Computed properties of Cs2Rb2OIBr (I4mm)

This crystal was built from Cs2Rb2OBr2 (I4/mmm; itself a constructed crystal) by replacing 50% of the Br by I in an ordered pattern.

We optimised the atoms and lattice with plane-wave r2SCAN in our DFT code, keeping the symmetry. We then ran the hybrid HSE06 (our DFT code) on the result. For comparison we relaxed it with PBEsol (our DFT code).

Computing times, on virtual CPUs of a shared Intel Xeon server
Method | k-points | One run
r2SCAN (our DFT code) | 5×5×5 | 2.2 min on 1 CPU
PBEsol (our DFT code) | 5×5×5 | 68 s on 1 CPU
mBEEF (VASP) | 5×5×5 | not given
r2SCAN+D3(BJ)-ATM (our DFT code) | 5×5×5 | 67 s on 1 CPU
DD-RSH-CAM (VASP) | 3×3×3 | not given
HSE06 (our DFT code) | 3×3×3 | 79 s on 1 CPU
One run is the wall time to compute the 7-atom cell from scratch, at fixed geometry with those k-points, plus any analysis of its bands, orbitals and charges, which differs between methods. One run of DD-RSH-CAM (VASP) leaves out the run for its permittivity.

Spin-orbit coupling is left out of the properties listed below, though the crystal holds I. The formation energy's elemental references include the Br2 molecule and the I2 molecule.

Band gap (eV): r2SCAN gives 1.50, HSE06 gives 2.21, PBEsol gives 1.16
Formation energy (eV/atom): r2SCAN gives −1.644, PBEsol gives −1.491
Volume per atom (Å³): r2SCAN gives 41.45, PBEsol gives 39.92
Mean static permittivity: r2SCAN gives 7.4
Bulk modulus (GPa): PBEsol gives 11

In r2SCAN the gap is direct; the valence edge is mainly O p. The hybrid DD-RSH-CAM in the program VASP disagrees on the band gap, giving 4.16 eV.

At 0 K, r2SCAN finds no imaginary vibration at the zone centre, though the machine-learned potential SevenNet-0 finds almost no stiffness against one strain. Its r2SCAN energy of mixing from Cs2Rb2OBr2 and Cs2Rb2OI2 in the I4/mmm structure is +3 meV/atom.

The crystal is tetragonal (I4mm). Its primitive cell in extended XYZ format, in Å:
7
Lattice="0 -5.5999 0 -5.5999 0 0 2.8 -2.8 -9.2517" pbc="T T T"
O 0 -5.6 0
I -2.8 -2.8 -2.527
Br 0 -5.6 -6.84
Rb -2.8 -5.6 -9.18
Rb 0 -2.8 -9.18
Cs -2.8 -2.8 -6.505
Cs 0 -5.6 -2.773